Relaxed crystal structures

TlAlSe2 (C2/c), relaxed in r2SCAN+rVV10:
{"group": "C2/c", "cell": {"a": 10.74, "b": 10.736, "c": 15.628, "beta": 100.29}, "sites": [["Tl", "8f", 0.46, 0.1916, 0.1108], ["Tl", "8f", 0.2156, 0.0588, 0.6177], ["Al", "8f", 0.399, 0.1874, 0.8382], ["Al", "8f", 0.1461, 0.0658, 0.3401], ["Se", "4e", 0, 0.9323, 0.25], ["Se", "4e", 0, 0.4474, 0.25], ["Se", "8f", 0.205, 0.4365, 0.0687], ["Se", "8f", 0.258, 0.1902, 0.2523], ["Se", "8f", 0.4543, 0.3112, 0.5653]]}

KInSe2 (C2/c), relaxed in r2SCAN+rVV10:
{"group": "C2/c", "cell": {"a": 11.437, "b": 11.442, "c": 15.463, "beta": 98.69}, "sites": [["K", "8f", 0.4826, 0.1683, 0.1146], ["K", "8f", 0.232, 0.0841, 0.6217], ["In", "8f", 0.3981, 0.1976, 0.8485], ["In", "8f", 0.1461, 0.0539, 0.3424], ["Se", "4e", 0, 0.9131, 0.25], ["Se", "4e", 0, 0.4403, 0.25], ["Se", "8f", 0.1986, 0.4405, 0.0506], ["Se", "8f", 0.262, 0.1738, 0.2402], ["Se", "8f", 0.4413, 0.3107, 0.5506]]}

LiInSe2 (Pmc21), relaxed in r2SCAN+rVV10:
{"group": "Pmc2_1", "cell": {"a": 4.139, "b": 7.31, "c": 6.829}, "sites": [["In", "2a", 0, 0.3387, 0], ["Li", "2b", 0.5, 0.8318, 0], ["Se", "2a", 0, 0.3268, 0.3799], ["Se", "2b", 0.5, 0.84, 0.3713]]}
